Relaxed structures from a DFT study of an adlayer of SiH3 on Ni-terminated δ-Ni2Si(100) (axes b < a < c)

They can include metastable forms and reference structures, such as a clean host or a free molecule. Learned potentials proposed many of the starting structures, and made any amorphous part.

A slab (H12Ni48Si28), relaxed in rev-vdW-DF2 with the first 32 atoms held:
88
Lattice="10.2355 0 0 -0.551 10.2207 0 0 0 22.5" pbc="T T F"
Ni 0.311 1.679 6
Ni 7.85 4.234 6
Ni 5.154 6.789 6
Ni 2.457 9.344 6
Ni 4.737 0.949 6.646
Ni 2.041 3.504 6.646
Ni 9.58 6.059 6.646
Ni 6.883 8.614 6.646
Si 9.008 0.055 6.872
Si 6.311 2.61 6.872
Si 3.615 5.165 6.872
Si 0.918 7.72 6.872
Si 2.542 1.332 7.232
Si -0.155 3.887 7.232
Si 7.384 6.443 7.232
Si 4.687 8.998 7.232
Ni 8.507 2.226 7.459
Ni 5.81 4.782 7.459
Ni 3.114 7.337 7.459
Ni 0.417 9.892 7.459
Ni 6.777 0.401 8.104
Ni 4.081 2.956 8.104
Ni 1.384 5.511 8.104
Ni 8.923 8.067 8.104
Ni 0.762 2.154 8.508
Ni 8.3 4.709 8.508
Ni 5.604 7.264 8.508
Ni 2.907 9.819 8.508
Ni 9.268 0.329 9.154
Ni 6.571 2.884 9.154
Ni 3.874 5.439 9.154
Ni 1.178 7.994 9.154
Si 4.997 1.228 9.318
Si 2.309 3.782 9.309
Si 9.845 6.339 9.341
Si 7.148 8.894 9.302
Si 8.762 2.496 9.721
Si 6.057 5.048 9.722
Si 3.378 7.59 9.724
Si 0.654 10.148 9.757
Ni 2.785 1.591 9.918
Ni 0.101 4.151 9.919
Ni 7.625 6.7 9.915
Ni 4.944 9.265 9.903
Ni 7.27 0.912 10.627
Ni 4.563 3.473 10.628
Ni 1.865 6.035 10.633
Ni 9.37 8.539 10.594
Ni 2.458 9.282 10.997
Ni 0.218 1.611 11.126
Ni 7.772 4.158 11.108
Ni 5.069 6.694 11.136
Ni 4.664 0.872 11.547
Ni 2.012 3.426 11.53
Ni 6.809 8.579 11.525
Ni 9.494 5.971 11.576
Si 6.162 2.457 12.044
Si 8.983 0.009 12.096
Si 3.569 5.139 12.104
Si 0.762 7.558 12.083
Si 2.492 1.247 12.203
Si -0.172 3.786 12.166
Si 7.285 6.425 12.169
Si 4.61 8.936 12.171
Ni 0.468 9.767 12.422
Ni 8.421 2.216 12.623
Ni 5.806 4.702 12.637
Ni 2.994 7.38 12.601
Ni 6.689 0.292 12.98
Ni 3.979 2.871 12.983
Ni 1.33 5.374 12.976
Ni 8.8 8.019 12.97
Si 7.755 4.128 13.617
Si 2.045 3.484 13.976
Si 6.872 8.619 13.97
H 3.011 7.649 14.139
Si 1.89 8.947 14.076
H 8.031 2.555 14.161
H 6.176 4.312 14.171
H 3.576 3.274 14.537
H 1.738 5.007 14.533
H 8.412 8.413 14.524
H 6.571 10.135 14.532
H 8.552 4.96 14.556
H 2.857 9.978 14.584
H 1.201 2.591 14.821
H 6.034 7.726 14.82
H 1.109 8.419 15.243

A slab (H12Ni48Si28), relaxed in rev-vdW-DF2 with the first 32 atoms held:
88
Lattice="10.2355 0 0 -0.551 10.2207 0 0 0 22.5" pbc="T T F"
Ni 0.311 1.679 6
Ni 7.85 4.234 6
Ni 5.154 6.789 6
Ni 2.457 9.344 6
Ni 4.737 0.949 6.646
Ni 2.041 3.504 6.646
Ni 9.58 6.059 6.646
Ni 6.883 8.614 6.646
Si 9.008 0.055 6.872
Si 6.311 2.61 6.872
Si 3.615 5.165 6.872
Si 0.918 7.72 6.872
Si 2.542 1.332 7.232
Si -0.155 3.887 7.232
Si 7.384 6.443 7.232
Si 4.687 8.998 7.232
Ni 8.507 2.226 7.459
Ni 5.81 4.782 7.459
Ni 3.114 7.337 7.459
Ni 0.417 9.892 7.459
Ni 6.777 0.401 8.104
Ni 4.081 2.956 8.104
Ni 1.384 5.511 8.104
Ni 8.923 8.067 8.104
Ni 0.762 2.154 8.508
Ni 8.3 4.709 8.508
Ni 5.604 7.264 8.508
Ni 2.907 9.819 8.508
Ni 9.268 0.329 9.154
Ni 6.571 2.884 9.154
Ni 3.874 5.439 9.154
Ni 1.178 7.994 9.154
Si 4.98 1.209 9.263
Si 2.304 3.789 9.343
Si 7.155 8.89 9.335
Si 9.843 6.336 9.371
Si 8.782 2.495 9.712
Si 6.055 5.067 9.715
Si 3.379 7.588 9.732
Si 0.65 10.149 9.768
Ni 2.777 1.596 9.921
Ni 7.627 6.714 9.945
Ni 4.95 9.257 9.905
Ni 0.116 4.156 9.953
Ni 7.329 0.836 10.611
Ni 4.481 3.525 10.609
Ni 9.372 8.545 10.616
Ni 1.873 6.041 10.658
Ni 7.834 4.219 10.971
Ni 2.46 9.283 11.001
Ni 0.215 1.634 11.134
Ni 5.09 6.695 11.14
Ni 4.689 0.896 11.497
Ni 2.023 3.407 11.602
Ni 9.502 5.98 11.626
Ni 6.794 8.588 11.595
Si 6.251 2.55 11.662
Si 8.982 0.05 12.14
Si 3.611 5.136 12.143
Si 0.771 7.568 12.113
Si 2.533 1.245 12.207
Si 10.011 3.822 12.229
Si 7.323 6.377 12.229
Si 4.607 8.973 12.175
Ni 0.474 9.786 12.428
Ni 8.378 2.277 12.614
Ni 5.87 4.664 12.62
Ni 3.013 7.386 12.613
Ni 6.624 0.454 13.044
Ni 4.15 2.813 13.045
Ni 1.353 5.368 13.01
Ni 8.796 8.044 13.004
Si 6.545 2.858 14.045
Si 2.113 3.45 13.96
Si 6.836 8.682 13.954
H 8.26 2.912 14.077
H 6.521 4.569 14.082
H 3.026 7.642 14.15
Si 1.914 8.957 14.073
H 3.646 3.234 14.534
H 8.362 8.475 14.545
H 6.526 10.198 14.532
H 1.807 4.958 14.554
H 2.889 9.99 14.564
H 1.295 2.552 14.826
H 5.991 7.81 14.82
H 1.136 8.453 15.252
H 6.325 2.617 15.504

A slab (H15Ni48Si29), relaxed in rev-vdW-DF2 with the first 32 atoms held:
92
Lattice="10.2355 0 0 -0.551 10.2207 0 0 0 22.5" pbc="T T F"
Ni 0.311 1.679 6
Ni 7.85 4.234 6
Ni 5.154 6.789 6
Ni 2.457 9.344 6
Ni 4.737 0.949 6.646
Ni 2.041 3.504 6.646
Ni 9.58 6.059 6.646
Ni 6.883 8.614 6.646
Si 9.008 0.055 6.872
Si 6.311 2.61 6.872
Si 3.615 5.165 6.872
Si 0.918 7.72 6.872
Si 2.542 1.332 7.232
Si -0.155 3.887 7.232
Si 7.384 6.443 7.232
Si 4.687 8.998 7.232
Ni 8.507 2.226 7.459
Ni 5.81 4.782 7.459
Ni 3.114 7.337 7.459
Ni 0.417 9.892 7.459
Ni 6.777 0.401 8.104
Ni 4.081 2.956 8.104
Ni 1.384 5.511 8.104
Ni 8.923 8.067 8.104
Ni 0.762 2.154 8.508
Ni 8.3 4.709 8.508
Ni 5.604 7.264 8.508
Ni 2.907 9.819 8.508
Ni 9.268 0.329 9.154
Ni 6.571 2.884 9.154
Ni 3.874 5.439 9.154
Ni 1.178 7.994 9.154
Si 9.823 6.316 9.202
Si 2.314 3.777 9.344
Si 7.141 8.902 9.345
Si 4.996 1.221 9.384
Si 8.766 2.482 9.721
Si 6.051 5.054 9.721
Si 3.395 7.607 9.708
Si 0.672 10.188 9.708
Ni 0.11 4.137 9.892
Ni 7.619 6.721 9.892
Ni 2.803 1.617 9.963
Ni 4.958 9.274 9.963
Ni 1.939 5.933 10.598
Ni 9.315 8.643 10.598
Ni 7.315 0.839 10.686
Ni 4.488 3.518 10.686
Ni 2.451 9.338 10.964
Ni 0.237 1.597 11.132
Ni 7.794 4.175 11.101
Ni 5.075 6.711 11.133
Ni 9.526 6.002 11.399
Ni 1.977 3.495 11.645
Si 0.873 7.671 11.604
Ni 6.877 8.549 11.645
Ni 4.657 0.864 11.713
Si 6.232 2.527 11.767
Si 10.015 3.855 12.134
Si 7.356 6.375 12.134
Si 2.43 1.286 12.224
Si 3.552 5.202 12.155
Si 4.647 8.884 12.224
Si 8.497 10.215 12.154
Ni 8.42 2.211 12.6
Ni 5.799 4.695 12.601
Ni 2.983 7.4 12.614
Ni 0.484 9.765 12.611
Ni 1.128 5.682 13.02
Ni 9.108 7.819 13.02
Ni 6.799 0.191 13.208
Ni 3.871 2.966 13.208
Si 7.703 4.079 13.634
Si 4.721 0.93 14.001
Si 1.789 3.712 13.972
Si 1.119 7.934 14.043
Si 7.106 8.375 13.973
H 2.857 8.02 14.061
H 1.106 9.675 14.061
H 7.976 2.526 14.151
H 6.138 4.268 14.152
H 6.218 0.974 14.547
H 4.685 2.429 14.546
H 8.516 4.937 14.538
H 1.437 5.247 14.517
H 8.657 8.103 14.517
H 3.253 3.772 14.595
H 7.088 9.841 14.595
H 0.983 2.826 14.864
H 6.267 7.521 14.865
H 3.937 0.105 14.964
H 1.003 7.809 15.532

A slab (H15Ni48Si29), relaxed in rev-vdW-DF2 with the first 32 atoms held:
92
Lattice="10.2355 0 0 -0.551 10.2207 0 0 0 22.5" pbc="T T F"
Ni 0.311 1.679 6
Ni 7.85 4.234 6
Ni 5.154 6.789 6
Ni 2.457 9.344 6
Ni 4.737 0.949 6.646
Ni 2.041 3.504 6.646
Ni 9.58 6.059 6.646
Ni 6.883 8.614 6.646
Si 9.008 0.055 6.872
Si 6.311 2.61 6.872
Si 3.615 5.165 6.872
Si 0.918 7.72 6.872
Si 2.542 1.332 7.232
Si -0.155 3.887 7.232
Si 7.384 6.443 7.232
Si 4.687 8.998 7.232
Ni 8.507 2.226 7.459
Ni 5.81 4.782 7.459
Ni 3.114 7.337 7.459
Ni 0.417 9.892 7.459
Ni 6.777 0.401 8.104
Ni 4.081 2.956 8.104
Ni 1.384 5.511 8.104
Ni 8.923 8.067 8.104
Ni 0.762 2.154 8.508
Ni 8.3 4.709 8.508
Ni 5.604 7.264 8.508
Ni 2.907 9.819 8.508
Ni 9.268 0.329 9.154
Ni 6.571 2.884 9.154
Ni 3.874 5.439 9.154
Ni 1.178 7.994 9.154
Si 4.978 1.209 9.22
Si 2.3 3.793 9.373
Si 9.84 6.334 9.364
Si 7.157 8.886 9.357
Si 8.784 2.49 9.713
Si 6.049 5.067 9.714
Si 3.389 7.581 9.726
Si 0.644 10.163 9.759
Ni 2.769 1.609 9.909
Ni 4.959 9.25 9.891
Ni 0.108 4.16 9.965
Ni 7.63 6.708 9.954
Ni 7.348 0.816 10.627
Ni 4.46 3.544 10.628
Ni 9.326 8.586 10.613
Ni 1.926 5.979 10.658
Ni 7.818 4.205 10.967
Ni 2.458 9.285 10.981
Ni 0.213 1.627 11.165
Ni 5.08 6.69 11.17
Ni 4.671 0.875 11.424
Si 6.239 2.535 11.631
Ni 9.475 5.96 11.649
Ni 6.829 8.609 11.629
Ni 2.036 3.451 11.652
Si 0.824 7.627 11.857
Si 4.613 8.96 12.146
Si 8.954 0.047 12.238
Si 2.52 1.247 12.178
Si 10.018 3.758 12.22
Si 3.612 5.108 12.242
Si 7.247 6.385 12.214
Ni 0.462 9.779 12.419
Ni 8.355 2.268 12.631
Ni 5.859 4.638 12.637
Ni 3.001 7.374 12.584
Ni 6.553 0.46 13.013
Ni 4.159 2.741 13.013
Ni 8.738 8.016 13.049
Ni 1.323 5.324 13.064
Si 6.501 2.813 14.043
Si 9.576 6.073 13.959
Si 1.941 8.993 14.027
H 8.243 2.889 14.079
H 6.5 4.55 14.082
H 2.98 7.639 14.121
Si 2.395 3.605 14.293
Si 6.994 8.992 14.304
H 6.452 0.101 14.504
H 3.803 2.608 14.502
H 0.878 5.958 14.501
H 9.372 7.609 14.485
H 2.954 10.004 14.481
H 1.419 2.6 14.832
H 6.059 7.95 14.847
H 8.791 5.253 14.926
H 1.187 8.54 15.243
H 6.343 2.639 15.518
H 2.832 4.452 15.456
H 7.811 9.489 15.464

A slab (H15Ni48Si29), relaxed in rev-vdW-DF2 with the first 32 atoms held:
92
Lattice="10.2355 0 0 -0.551 10.2207 0 0 0 22.5" pbc="T T F"
Ni 0.311 1.679 6
Ni 7.85 4.234 6
Ni 5.154 6.789 6
Ni 2.457 9.344 6
Ni 4.737 0.949 6.646
Ni 2.041 3.504 6.646
Ni 9.58 6.059 6.646
Ni 6.883 8.614 6.646
Si 9.008 0.055 6.872
Si 6.311 2.61 6.872
Si 3.615 5.165 6.872
Si 0.918 7.72 6.872
Si 2.542 1.332 7.232
Si -0.155 3.887 7.232
Si 7.384 6.443 7.232
Si 4.687 8.998 7.232
Ni 8.507 2.226 7.459
Ni 5.81 4.782 7.459
Ni 3.114 7.337 7.459
Ni 0.417 9.892 7.459
Ni 6.777 0.401 8.104
Ni 4.081 2.956 8.104
Ni 1.384 5.511 8.104
Ni 8.923 8.067 8.104
Ni 0.762 2.154 8.508
Ni 8.3 4.709 8.508
Ni 5.604 7.264 8.508
Ni 2.907 9.819 8.508
Ni 9.268 0.329 9.154
Ni 6.571 2.884 9.154
Ni 3.874 5.439 9.154
Ni 1.178 7.994 9.154
Si 4.978 1.209 9.221
Si 2.3 3.793 9.372
Si 9.84 6.335 9.363
Si 7.157 8.887 9.356
Si 8.784 2.49 9.713
Si 6.049 5.067 9.714
Si 3.389 7.581 9.726
Si 0.644 10.162 9.759
Ni 2.769 1.609 9.91
Ni 4.959 9.25 9.892
Ni 0.108 4.16 9.963
Ni 7.63 6.708 9.952
Ni 7.346 0.816 10.626
Ni 4.46 3.543 10.628
Ni 9.326 8.586 10.613
Ni 1.926 5.98 10.659
Ni 7.818 4.205 10.968
Ni 2.458 9.286 10.982
Ni 0.213 1.626 11.165
Ni 5.079 6.689 11.171
Ni 4.672 0.876 11.426
Si 6.239 2.535 11.635
Ni 9.475 5.961 11.648
Ni 6.829 8.608 11.626
Ni 2.036 3.451 11.651
Si 0.825 7.627 11.857
Si 4.613 8.961 12.147
Si 8.953 0.046 12.237
Si 2.52 1.247 12.179
Si 10.018 3.759 12.218
Si 3.612 5.106 12.243
Si 7.247 6.384 12.211
Ni 0.462 9.779 12.419
Ni 8.357 2.268 12.631
Ni 5.859 4.639 12.638
Ni 3.002 7.374 12.585
Ni 6.557 0.459 13.014
Ni 4.156 2.743 13.015
Ni 8.736 8.016 13.049
Ni 1.323 5.324 13.063
Si 6.504 2.814 14.044
Si 9.576 6.073 13.957
Si 1.942 8.995 14.027
H 8.245 2.89 14.08
H 6.503 4.55 14.084
H 2.979 7.64 14.122
Si 2.388 3.601 14.294
Si 6.995 8.99 14.308
H 6.449 0.092 14.503
H 3.797 2.609 14.503
H 0.877 5.957 14.5
H 9.369 7.608 14.485
H 2.955 10.006 14.479
H 1.411 2.591 14.823
H 6.06 7.946 14.846
H 8.791 5.252 14.923
H 1.189 8.544 15.245
H 6.345 2.639 15.519
H 2.816 4.445 15.463
H 7.809 9.486 15.471

A slab (H15Ni48Si29), relaxed in rev-vdW-DF2 with the first 32 atoms held:
92
Lattice="10.2355 0 0 -0.551 10.2207 0 0 0 22.5" pbc="T T F"
Ni 0.311 1.679 6
Ni 7.85 4.234 6
Ni 5.154 6.789 6
Ni 2.457 9.344 6
Ni 4.737 0.949 6.646
Ni 2.041 3.504 6.646
Ni 9.58 6.059 6.646
Ni 6.883 8.614 6.646
Si 9.008 0.055 6.872
Si 6.311 2.61 6.872
Si 3.615 5.165 6.872
Si 0.918 7.72 6.872
Si 2.542 1.332 7.232
Si -0.155 3.887 7.232
Si 7.384 6.443 7.232
Si 4.687 8.998 7.232
Ni 8.507 2.226 7.459
Ni 5.81 4.782 7.459
Ni 3.114 7.337 7.459
Ni 0.417 9.892 7.459
Ni 6.777 0.401 8.104
Ni 4.081 2.956 8.104
Ni 1.384 5.511 8.104
Ni 8.923 8.067 8.104
Ni 0.762 2.154 8.508
Ni 8.3 4.709 8.508
Ni 5.604 7.264 8.508
Ni 2.907 9.819 8.508
Ni 9.268 0.329 9.154
Ni 6.571 2.884 9.154
Ni 3.874 5.439 9.154
Ni 1.178 7.994 9.154
Si 9.828 6.321 9.224
Si 2.314 3.775 9.343
Si 7.139 8.902 9.343
Si 4.998 1.224 9.367
Si 8.77 2.478 9.73
Si 6.047 5.058 9.73
Si 3.389 7.594 9.711
Si 0.659 10.181 9.711
Ni 0.107 4.138 9.89
Ni 7.62 6.717 9.89
Ni 2.797 1.601 9.955
Ni 4.942 9.267 9.954
Ni 1.945 5.919 10.623
Ni 9.299 8.649 10.622
Ni 7.326 0.837 10.651
Ni 4.486 3.528 10.651
Ni 2.41 9.295 10.972
Ni 7.784 4.163 11.101
Ni 0.22 1.559 11.18
Ni 5.038 6.692 11.18
Ni 9.5 5.976 11.426
Ni 1.993 3.473 11.608
Si 0.828 7.626 11.637
Ni 6.854 8.565 11.606
Ni 4.62 0.824 11.65
Si 6.198 2.49 11.768
Si -0.206 3.806 12.13
Si 7.306 6.387 12.13
Si 2.394 1.244 12.207
Si 4.607 8.844 12.207
Si 3.515 5.148 12.253
Si 8.445 10.175 12.253
Ni 8.403 2.192 12.59
Ni 5.782 4.677 12.588
Ni 2.945 7.368 12.64
Ni 0.457 9.726 12.64
Ni 1.169 5.534 13
Ni 8.957 7.854 13.001
Ni 6.702 0.179 13.059
Ni 3.865 2.869 13.059
Si 7.701 4.077 13.603
Si 4.723 0.932 13.959
Si 1.096 7.909 14.041
H 7.98 2.528 14.135
H 6.139 4.274 14.133
H 2.826 7.986 14.095
H 1.081 9.641 14.095
Si 2.12 3.845 14.307
Si 7.221 8.713 14.31
H 6.262 0.817 14.494
H 4.529 2.462 14.493
H 8.513 4.933 14.508
H 1.025 5.183 14.491
H 8.611 7.686 14.49
H 1.167 2.808 14.828
H 6.235 7.707 14.832
H 3.949 0.116 14.939
H 2.917 4.335 15.485
H 0.902 7.705 15.506
H 7.67 9.535 15.487

A slab (H18Ni48Si30), relaxed in rev-vdW-DF2 with the first 32 atoms held:
96
Lattice="10.2355 0 0 -0.551 10.2207 0 0 0 22.5" pbc="T T F"
Ni 0.311 1.679 6
Ni 7.85 4.234 6
Ni 5.154 6.789 6
Ni 2.457 9.344 6
Ni 4.737 0.949 6.646
Ni 2.041 3.504 6.646
Ni 9.58 6.059 6.646
Ni 6.883 8.614 6.646
Si 9.008 0.055 6.872
Si 6.311 2.61 6.872
Si 3.615 5.165 6.872
Si 0.918 7.72 6.872
Si 2.542 1.332 7.232
Si -0.155 3.887 7.232
Si 7.384 6.443 7.232
Si 4.687 8.998 7.232
Ni 8.507 2.226 7.459
Ni 5.81 4.782 7.459
Ni 3.114 7.337 7.459
Ni 0.417 9.892 7.459
Ni 6.777 0.401 8.104
Ni 4.081 2.956 8.104
Ni 1.384 5.511 8.104
Ni 8.923 8.067 8.104
Ni 0.762 2.154 8.508
Ni 8.3 4.709 8.508
Ni 5.604 7.264 8.508
Ni 2.907 9.819 8.508
Ni 9.268 0.329 9.154
Ni 6.571 2.884 9.154
Ni 3.874 5.439 9.154
Ni 1.178 7.994 9.154
Si 4.983 1.215 9.23
Si 2.298 3.793 9.332
Si 9.851 6.343 9.372
Si 7.162 8.883 9.354
Si 8.798 2.485 9.69
Si 6.073 5.057 9.723
Si 0.657 10.183 9.696
Si 3.368 7.601 9.751
Ni 2.773 1.605 9.898
Ni 4.957 9.259 9.877
Ni 0.103 4.161 9.952
Ni 7.659 6.715 9.959
Ni 7.345 0.827 10.628
Ni 4.472 3.491 10.601
Ni 1.876 6.01 10.647
Ni 9.391 8.669 10.7
Ni 7.843 4.124 11.018
Ni 5.093 6.683 11.127
Ni 2.329 9.308 11.06
Ni 0.195 1.537 11.166
Ni 4.646 0.876 11.436
Ni 2.002 3.433 11.569
Ni 6.802 8.563 11.622
Si 6.236 2.504 11.686
Ni 9.505 5.943 11.654
Si 0.822 7.65 11.957
Si 3.588 5.083 12.13
Si 4.583 8.961 12.11
Si 2.506 1.257 12.176
Si -0.202 3.752 12.213
Si 7.256 6.334 12.199
Si 8.33 10.2 12.191
Ni 3.039 7.343 12.548
Ni 5.83 4.635 12.595
Ni 8.447 2.207 12.796
Ni 0.44 9.819 12.785
Ni 6.537 0.421 13.011
Ni 4.093 2.787 13.013
Ni 1.389 5.315 13.081
Ni 8.701 7.955 13.068
Si 9.586 6.022 13.958
Si 6.442 2.851 14.059
H 8.13 3.021 14.129
H 6.428 4.569 14.075
H 3.292 7.496 14.073
Si 2.096 8.742 14.121
Si 10.045 1.243 14.151
Si 6.823 8.809 14.237
H 0.341 10.141 14.286
H 6.456 0.026 14.502
H 0.811 2.275 14.529
H 3.674 2.628 14.498
Si 2.837 4.126 14.507
H 0.902 5.913 14.501
H 9.361 7.541 14.51
H 2.998 9.852 14.571
H 5.798 7.795 14.652
H 8.825 5.179 14.926
H 3.763 5.029 15.268
H 1.426 8.162 15.332
H 9.371 0.793 15.415
H 6.222 2.617 15.519
H 1.904 3.556 15.532
H 7.588 9.133 15.49

A slab (H18Ni48Si30), relaxed in rev-vdW-DF2 with the first 32 atoms held:
96
Lattice="10.2355 0 0 -0.551 10.2207 0 0 0 22.5" pbc="T T F"
Ni 0.311 1.679 6
Ni 7.85 4.234 6
Ni 5.154 6.789 6
Ni 2.457 9.344 6
Ni 4.737 0.949 6.646
Ni 2.041 3.504 6.646
Ni 9.58 6.059 6.646
Ni 6.883 8.614 6.646
Si 9.008 0.055 6.872
Si 6.311 2.61 6.872
Si 3.615 5.165 6.872
Si 0.918 7.72 6.872
Si 2.542 1.332 7.232
Si -0.155 3.887 7.232
Si 7.384 6.443 7.232
Si 4.687 8.998 7.232
Ni 8.507 2.226 7.459
Ni 5.81 4.782 7.459
Ni 3.114 7.337 7.459
Ni 0.417 9.892 7.459
Ni 6.777 0.401 8.104
Ni 4.081 2.956 8.104
Ni 1.384 5.511 8.104
Ni 8.923 8.067 8.104
Ni 0.762 2.154 8.508
Ni 8.3 4.709 8.508
Ni 5.604 7.264 8.508
Ni 2.907 9.819 8.508
Ni 9.268 0.329 9.154
Ni 6.571 2.884 9.154
Ni 3.874 5.439 9.154
Ni 1.178 7.994 9.154
Si 4.981 1.201 9.225
Si 2.3 3.793 9.34
Si 9.853 6.342 9.389
Si 7.148 8.879 9.355
Si 8.785 2.506 9.675
Si 6.089 5.059 9.713
Si 0.649 10.18 9.728
Si 3.363 7.583 9.776
Ni 2.782 1.612 9.894
Ni 4.939 9.238 9.919
Ni 0.109 4.167 9.954
Ni 7.661 6.72 9.971
Ni 7.294 0.843 10.567
Ni 4.494 3.513 10.605
Ni 1.852 5.992 10.639
Ni 9.392 8.6 10.681
Ni 7.891 4.174 11.012
Ni 2.365 9.357 11.031
Ni 0.236 1.687 11.065
Ni 5.149 6.672 11.099
Ni 4.685 0.902 11.438
Ni 2.07 3.447 11.59
Si 6.283 2.557 11.66
Ni 9.557 6.012 11.7
Ni 6.791 8.573 11.662
Si 8.909 0.059 11.994
Si 0.9 7.72 12.018
Si 3.644 5.106 12.148
Si 2.563 1.262 12.174
Si -0.13 3.814 12.229
Si 7.317 6.375 12.231
Si 4.566 9.007 12.205
Ni 3.074 7.338 12.44
Ni 0.341 9.939 12.547
Ni 5.888 4.659 12.609
Ni 8.528 2.242 12.761
Ni 6.576 0.563 13.009
Ni 4.175 2.775 13.027
Ni 1.488 5.327 13.108
Ni 8.826 8.029 13.183
Si 9.695 6.004 13.996
Si 6.704 8.792 13.955
Si 10.133 1.166 14.093
Si 6.503 2.854 14.057
H 8.195 3.022 14.111
H 6.485 4.592 14.077
H 0.497 10.109 14.086
H 6.906 0.1 14.502
H 3.746 2.596 14.503
Si 2.905 4.087 14.519
H 1.009 5.836 14.542
H 8.173 8.814 14.55
H 0.837 2.223 14.556
H 9.674 7.496 14.553
Si 2.948 8.127 14.598
H 3.414 9.546 14.8
H 8.894 5.181 14.948
H 5.929 7.912 14.871
H 1.561 8.115 15.167
H 9.412 0.643 15.301
H 3.831 4.962 15.306
H 6.314 2.672 15.531
H 1.956 3.502 15.519
H 3.784 7.261 15.492

A slab (H18Ni48Si30), relaxed in rev-vdW-DF2 with the first 32 atoms held:
96
Lattice="10.2355 0 0 -0.551 10.2207 0 0 0 22.5" pbc="T T F"
Ni 0.311 1.679 6
Ni 7.85 4.234 6
Ni 5.154 6.789 6
Ni 2.457 9.344 6
Ni 4.737 0.949 6.646
Ni 2.041 3.504 6.646
Ni 9.58 6.059 6.646
Ni 6.883 8.614 6.646
Si 9.008 0.055 6.872
Si 6.311 2.61 6.872
Si 3.615 5.165 6.872
Si 0.918 7.72 6.872
Si 2.542 1.332 7.232
Si -0.155 3.887 7.232
Si 7.384 6.443 7.232
Si 4.687 8.998 7.232
Ni 8.507 2.226 7.459
Ni 5.81 4.782 7.459
Ni 3.114 7.337 7.459
Ni 0.417 9.892 7.459
Ni 6.777 0.401 8.104
Ni 4.081 2.956 8.104
Ni 1.384 5.511 8.104
Ni 8.923 8.067 8.104
Ni 0.762 2.154 8.508
Ni 8.3 4.709 8.508
Ni 5.604 7.264 8.508
Ni 2.907 9.819 8.508
Ni 9.268 0.329 9.154
Ni 6.571 2.884 9.154
Ni 3.874 5.439 9.154
Ni 1.178 7.994 9.154
Si 7.121 8.865 9.244
Si 4.997 1.232 9.381
Si 2.309 3.787 9.365
Si 9.848 6.333 9.381
Si 8.766 2.505 9.703
Si 0.682 10.165 9.702
Si 6.073 5.018 9.77
Si 3.336 7.612 9.77
Ni 2.803 1.608 9.947
Ni 0.106 4.163 9.947
Ni 7.644 6.682 9.931
Ni 4.913 9.27 9.931
Ni 7.168 0.972 10.607
Ni 4.565 3.42 10.623
Ni 1.821 6.02 10.623
Ni 9.473 8.488 10.608
Ni 0.314 1.681 10.954
Ni 5.133 6.764 11.002
Ni 7.88 4.13 11.095
Ni 2.352 9.369 11.096
Ni 6.821 8.548 11.46
Ni 1.99 3.453 11.645
Si 8.399 10.213 11.622
Ni 4.749 0.89 11.667
Ni 9.519 6.068 11.665
Si 3.593 5.141 12.01
Si 2.514 1.245 12.214
Si 6.344 2.549 12.182
Si 9.993 3.856 12.214
Si 7.286 6.435 12.223
Si 0.856 7.748 12.183
Si 4.685 8.899 12.221
Ni 5.792 4.751 12.417
Ni 3.086 7.316 12.414
Ni 8.596 2.096 12.595
Ni 0.283 9.973 12.597
Ni 6.879 0.221 13.017
Ni 8.737 8.158 13.018
Ni 4.071 2.823 13.055
Ni 1.25 5.498 13.056
Si 2.054 3.521 13.948
Si 9.226 0.285 14.027
H 9.209 2.032 14.048
H 0.736 0.361 14.05
Si 5.227 1.226 14.343
Si 9.845 6.578 14.352
H 6.517 0.091 14.507
H 3.577 3.359 14.509
H 1.807 5.033 14.509
H 8.624 7.787 14.508
Si 6.183 5.028 14.669
Si 3.391 7.684 14.665
H 1.253 2.676 14.878
H 4.205 0.347 14.982
H 9.036 5.508 15.003
H 7.242 4.064 15.102
H 6.626 6.397 15.1
H 4.737 8.211 15.075
H 2.367 8.664 15.143
H 5.782 2.111 15.422
H 0.464 7.197 15.421
H 9.086 0.138 15.507
H 4.968 4.753 15.497
H 3.22 6.434 15.47
